Relaxed structures: Im-3m Na(100) on Fm-3m Co2MnGa(110)

4 cells of Na(100) on 3 of Co2MnGa(110), with [01-1] along [001]; the film is strained by +1.5% and −4.3% in the plane and +2.7% along its normal. The learned potential PET-MAD placed the film on the substrate, for up to three pairs of terminations. DFT then relaxed up to 6 Å on each side of the interface, with the rest of the substrate held and the rest of the film rigid, and the same atoms of each slab alone.

The interface (Co36Ga18Mn18Na24), relaxed in r2SCAN+rVV10:
96
Lattice="0 5.6599 0 -12.0065 0 0 0 0 36" pbc="T T F"
Ga -10.005 0 6.513
Ga -6.003 0 6.513
Ga -2.001 0 6.513
Co -8.004 1.415 6.513
Co -4.002 1.415 6.513
Co 0 1.415 6.513
Mn -10.005 2.83 6.513
Mn -6.003 2.83 6.513
Mn -2.001 2.83 6.513
Co -8.004 4.245 6.513
Co -4.002 4.245 6.513
Co 0 4.245 6.513
Mn -8.004 0 8.514
Mn -4.002 0 8.514
Mn 0 0 8.514
Co -10.005 1.415 8.514
Co -6.003 1.415 8.514
Co -2.001 1.415 8.514
Ga -8.004 2.83 8.514
Ga -4.002 2.83 8.514
Ga 0 2.83 8.514
Co -10.005 4.245 8.514
Co -6.003 4.245 8.514
Co -2.001 4.245 8.514
Ga -10.005 0 10.516
Ga -6.003 0 10.516
Ga -2.001 0 10.516
Co -8.004 1.415 10.516
Co -4.002 1.415 10.516
Co 0 1.415 10.516
Mn -10.005 2.83 10.516
Mn -6.003 2.83 10.516
Mn -2.001 2.83 10.516
Co -8.004 4.245 10.516
Co -4.002 4.245 10.516
Co 0 4.245 10.516
Mn -8.007 -0.001 12.501
Mn -4.005 -0.001 12.51
Mn -0.004 -0.001 12.505
Co -10.008 1.407 12.522
Co -6.005 1.406 12.526
Co -2.004 1.406 12.527
Ga -8.006 2.83 12.503
Ga -4.004 2.83 12.508
Ga -0.003 2.83 12.503
Co -10.008 4.252 12.522
Co -6.005 4.253 12.526
Co -2.004 4.253 12.528
Co -8.011 1.403 14.492
Co -4.009 1.41 14.508
Co -0.008 1.411 14.497
Mn -10.012 2.829 14.51
Mn -6.009 2.829 14.517
Mn -2.009 2.829 14.522
Co -4.009 4.248 14.508
Co -0.008 4.247 14.498
Co -8.011 4.255 14.492
Ga -10.015 5.659 14.544
Ga -6.009 5.659 14.554
Ga -2.011 5.659 14.555
Ga -8.007 2.829 16.439
Mn -8.025 -0.001 16.477
Mn -4.026 -0.001 16.492
Mn -0.024 0 16.466
Ga -4.004 2.829 16.48
Ga -0.003 2.829 16.468
Co -10.018 1.494 16.609
Co -6.016 1.499 16.627
Co -2.013 1.494 16.637
Co -10.017 4.162 16.607
Co -6.016 4.157 16.625
Co -2.012 4.162 16.635
Na -10.752 5.643 19.119
Na -8.831 2.813 19.16
Na -0.91 2.807 19.227
Na -6.641 5.644 19.159
Na -2.704 5.64 19.227
Na -4.841 2.811 19.271
Na -8.822 0.006 21.948
Na -10.752 2.835 22.03
Na -6.995 2.831 22.276
Na -0.615 5.658 22.345
Na -4.913 5.652 22.507
Na -2.746 2.82 22.562
Na -11.454 2.797 25.375
Na -5.451 2.797 25.375
Na -8.452 5.627 25.375
Na -2.449 5.627 25.375
Na -8.451 2.797 27.49
Na -2.448 2.797 27.49
Na -11.453 5.627 27.49
Na -5.449 5.627 27.49
Na -11.447 2.796 29.709
Na -5.443 2.796 29.709
Na -8.445 5.626 29.709
Na -2.442 5.626 29.709

The strained slab of Im-3m Na(100) alone (Na24), relaxed in r2SCAN+rVV10:
24
Lattice="0 5.6599 0 -12.0065 0 0 0 0 24" pbc="T T F"
Na -8.462 2.796 6.39
Na -2.451 2.798 6.394
Na -11.461 5.628 6.395
Na -5.451 5.627 6.389
Na -11.462 2.8 8.631
Na -5.461 2.8 8.626
Na -8.457 5.63 8.626
Na -2.456 5.629 8.631
Na -8.46 2.801 10.821
Na -2.458 2.8 10.819
Na -11.459 5.63 10.822
Na -5.459 5.631 10.82
Na -11.463 2.802 13.063
Na -5.459 2.802 13.063
Na -8.461 5.632 13.063
Na -2.458 5.632 13.063
Na -8.46 2.801 15.179
Na -2.456 2.801 15.179
Na -11.461 5.631 15.179
Na -5.458 5.631 15.179
Na -11.455 2.8 17.398
Na -5.452 2.8 17.398
Na -8.453 5.63 17.398
Na -2.45 5.63 17.398
